Relaxed structures: RaGaAs

One point defect at a time was put into RaGaAs: Ga vacancy; As-on-Ga antisite. The perfect cell has 27 atoms. Its lattice was held, and the atoms relaxed.

RaGaAs (P3m1), relaxed in r2SCAN:
{"group": "P3m1", "cell": {"a": 4.403, "c": 5.462}, "sites": [["As", "1b", "1/3", "2/3", 0.4285], ["Ga", "1c", "2/3", "1/3", 0.5939], ["Ra", "1a", 0, 0, 0.9998]]}

RaGaAs (P3m1), relaxed in PBEsol:
{"group": "P3m1", "cell": {"a": 4.364, "c": 5.339}, "sites": [["As", "1b", "1/3", "2/3", 0.4366], ["Ga", "1c", "2/3", "1/3", 0.5886], ["Ra", "1a", 0, 0, 0.997]]}

A neutral Ga vacancy in RaGaAs (P3m1), 27-atom cell, relaxed in r2SCAN:
{"group": "R3m", "cell": {"a": 13.21, "c": 16.385}, "sites": [["As", "9b", 0.2114, 0.4228, 0.7379], ["As", "9b", 0.2157, 0.1079, 0.7597], ["As", "9b", 0.2217, 0.1109, 0.4062], ["Ga", "3a", 0, 0, 0.3523], ["Ga", "3a", 0, 0, 0.6996], ["Ga", "18c", 0.0196, 0.3449, 0.3602], ["Ra", "9b", 0.1085, 0.2171, 0.207], ["Ra", "9b", 0.1086, 0.5543, 0.5683], ["Ra", "9b", 0.1087, 0.2174, 0.5531]]}

A neutral Ga vacancy in RaGaAs (P3m1), 27-atom cell, relaxed in PBEsol:
{"group": "R3m", "cell": {"a": 13.092, "c": 16.016}, "sites": [["As", "9b", 0.0949, 0.5475, 0.5977], ["As", "9b", 0.1094, 0.2188, 0.2489], ["As", "9b", 0.1104, 0.5552, 0.2597], ["Ga", "3a", 0, 0, 0.3033], ["Ga", "3a", 0, 0, 0.6433], ["Ga", "18c", 0.0048, 0.3441, 0.9712], ["Ra", "9b", 0.218, 0.109, 0.7863], ["Ra", "9b", 0.2203, 0.1101, 0.4428], ["Ra", "9b", 0.2222, 0.4443, 0.7701]]}

A neutral As-on-Ga antisite in RaGaAs (P3m1), 27-atom cell, relaxed in r2SCAN:
{"group": "R3m", "cell": {"a": 13.21, "c": 16.385}, "sites": [["As", "3a", 0, 0, 0.054], ["As", "9b", 0.2116, 0.4231, 0.7372], ["As", "9b", 0.2185, 0.1093, 0.754], ["As", "9b", 0.221, 0.1105, 0.4091], ["Ga", "3a", 0, 0, 0.3545], ["Ga", "3a", 0, 0, 0.6957], ["Ga", "18c", 0.0145, 0.3356, 0.3553], ["Ra", "9b", 0.1068, 0.2135, 0.2115], ["Ra", "9b", 0.1095, 0.2191, 0.5545], ["Ra", "9b", 0.1097, 0.2195, 0.8995]]}

A neutral As-on-Ga antisite in RaGaAs (P3m1), 27-atom cell, relaxed in PBEsol:
{"group": "R3m", "cell": {"a": 13.092, "c": 16.016}, "sites": [["As", "3a", 0, 0, 0.9457], ["As", "9b", 0.0922, 0.5461, 0.5964], ["As", "9b", 0.1095, 0.219, 0.2497], ["As", "9b", 0.1111, 0.2221, 0.5913], ["Ga", "3a", 0, 0, 0.3052], ["Ga", "3a", 0, 0, 0.6425], ["Ga", "18c", 0.0007, 0.3443, 0.977], ["Ra", "9b", 0.213, 0.1065, 0.786], ["Ra", "9b", 0.2184, 0.1092, 0.1024], ["Ra", "9b", 0.2198, 0.1099, 0.4446]]}
